Relaxed structures: P-3m1 SrZn2P2(0001) on P63/mmc MoTe2(0001)

3 cells of SrZn2P2(0001) on 4 of MoTe2(0001), with [01-10] along [11-20]; the film is strained by +0.7% and +0.7% in the plane and −0.3% along its normal. The learned potential PET-MAD placed the film on the substrate, for up to three pairs of terminations. DFT then relaxed up to 6 Å on each side of the interface, with the rest of the substrate held and the rest of the film rigid, and the same atoms of each slab alone.

The interface (16 Mo, 24 P, 12 Sr, 32 Te and 24 Zn atoms), relaxed in r2SCAN+rVV10:
108
Lattice="7.0916 0 0 -3.5458 6.1415 0 0 0 67.2" pbc="T T F"
Te 1.768 1.024 6.656
Te 5.314 1.024 6.656
Te -0.005 4.094 6.656
Te 3.541 4.094 6.656
Mo -0.007 2.048 8.446
Mo 3.539 2.048 8.446
Mo -1.78 5.119 8.446
Mo 1.766 5.119 8.446
Te 1.767 1.024 10.239
Te 5.313 1.024 10.239
Te -0.006 4.094 10.239
Te 3.54 4.094 10.239
Te 0 2.047 13.717
Te 3.546 2.047 13.717
Te -1.773 5.118 13.717
Te 1.773 5.118 13.717
Mo 1.773 1.024 15.513
Mo 5.319 1.024 15.513
Mo 0 4.094 15.513
Mo 3.546 4.094 15.513
Te 0 2.047 17.308
Te 3.546 2.047 17.308
Te -1.773 5.118 17.308
Te 1.773 5.118 17.308
Te 1.773 1.024 20.837
Te 5.319 1.024 20.837
Te 0 4.094 20.837
Te 3.546 4.094 20.837
Mo 0 2.047 22.632
Mo 3.546 2.047 22.632
Mo -1.773 5.118 22.632
Mo 1.773 5.118 22.632
Te 1.773 1.024 24.428
Te 5.319 1.024 24.428
Te 0 4.094 24.428
Te 3.546 4.094 24.428
Te 0.007 2.064 27.893
Te 3.567 2.059 27.89
Te -1.744 5.14 27.892
Te 1.8 5.131 27.894
Mo 5.331 1.034 29.69
Mo 1.786 1.055 29.68
Mo 0.029 4.108 29.683
Mo 3.576 4.105 29.678
Te -1.742 5.146 31.444
Te -0.004 2.067 31.488
Te 3.562 2.061 31.487
Te 1.814 5.124 31.485
Zn 2.715 0.8 34.627
Zn -0.828 2.832 34.59
Zn 2.694 4.895 34.578
P 5.073 0.801 35.014
P 1.534 2.842 35.01
P -2.026 4.883 35.01
Sr 0.342 0.794 37.048
Sr 0.348 4.887 37.043
Sr 3.892 2.847 37.055
P 2.709 0.795 38.973
P -0.835 2.844 38.975
P 2.708 4.892 38.976
Zn 5.073 0.797 39.641
Zn 1.527 2.844 39.641
Zn -2.018 4.891 39.641
Zn 2.712 0.794 41.484
Zn -0.834 2.841 41.484
Zn 2.712 4.889 41.484
P 5.075 0.795 42.146
P 1.53 2.842 42.146
P -2.016 4.89 42.146
Sr 0.347 0.796 44.093
Sr 3.893 2.843 44.093
Sr 0.347 4.89 44.093
P 2.711 0.797 46.04
P -0.835 2.844 46.04
P 2.711 4.891 46.04
Zn 5.073 0.797 46.7
Zn 1.527 2.844 46.7
Zn -2.018 4.891 46.7
Zn 2.712 0.794 48.544
Zn -0.834 2.841 48.544
Zn 2.712 4.889 48.544
P 5.075 0.795 49.206
P 1.53 2.842 49.206
P -2.016 4.89 49.206
Sr 0.347 0.796 51.152
Sr 3.893 2.843 51.152
Sr 0.347 4.89 51.152
P 2.711 0.797 53.099
P -0.835 2.844 53.099
P 2.711 4.891 53.099
Zn 5.073 0.797 53.76
Zn 1.527 2.844 53.76
Zn -2.018 4.891 53.76
Zn 2.712 0.794 55.603
Zn -0.834 2.841 55.603
Zn 2.712 4.889 55.603
P 5.075 0.795 56.261
P 1.529 2.842 56.261
P -2.016 4.889 56.261
Sr 0.346 0.796 58.19
Sr 3.891 2.843 58.19
Sr 0.346 4.89 58.19
P 2.708 0.794 60.249
P -0.838 2.841 60.249
P 2.708 4.888 60.249
Zn 5.071 0.795 60.588
Zn 1.525 2.842 60.588
Zn -2.02 4.889 60.588

The strained slab of P-3m1 SrZn2P2(0001) alone (24 P, 12 Sr and 24 Zn atoms), relaxed in r2SCAN+rVV10:
60
Lattice="7.0916 0 0 -3.5458 6.1415 0 0 0 40.32" pbc="T T F"
Zn 2.71 0.801 7.194
Zn -0.835 2.849 7.194
Zn 2.712 4.896 7.194
P 5.074 0.801 7.532
P 1.529 2.848 7.533
P -2.018 4.894 7.534
Sr 0.346 0.8 9.591
Sr 3.892 2.848 9.59
Sr 0.346 4.893 9.588
P 2.712 0.8 11.518
P -0.834 2.848 11.518
P 2.712 4.894 11.518
Zn 5.075 0.801 12.178
Zn 1.529 2.848 12.178
Zn -2.016 4.895 12.178
Zn 2.714 0.799 14.022
Zn -0.832 2.846 14.022
Zn 2.714 4.893 14.022
P 5.077 0.8 14.684
P 1.532 2.847 14.684
P -2.014 4.894 14.684
Sr 0.349 0.8 16.63
Sr 3.895 2.847 16.63
Sr 0.349 4.894 16.63
P 2.713 0.801 18.578
P -0.833 2.849 18.578
P 2.713 4.896 18.578
Zn 5.075 0.801 19.238
Zn 1.529 2.848 19.238
Zn -2.016 4.895 19.238
Zn 2.714 0.799 21.081
Zn -0.832 2.846 21.081
Zn 2.714 4.893 21.081
P 5.077 0.8 21.743
P 1.532 2.847 21.743
P -2.014 4.894 21.743
Sr 0.349 0.8 23.69
Sr 3.895 2.847 23.69
Sr 0.349 4.894 23.69
P 2.713 0.801 25.637
P -0.833 2.849 25.637
P 2.713 4.896 25.637
Zn 5.075 0.801 26.297
Zn 1.529 2.848 26.297
Zn -2.016 4.895 26.297
Zn 2.714 0.799 28.141
Zn -0.832 2.846 28.141
Zn 2.714 4.893 28.141
P 5.077 0.799 28.799
P 1.531 2.846 28.799
P -2.014 4.894 28.799
Sr 0.348 0.8 30.727
Sr 3.893 2.847 30.727
Sr 0.348 4.895 30.727
P 2.71 0.799 32.786
P -0.836 2.846 32.786
P 2.71 4.893 32.786
Zn 5.073 0.799 33.126
Zn 1.527 2.847 33.126
Zn -2.018 4.894 33.126
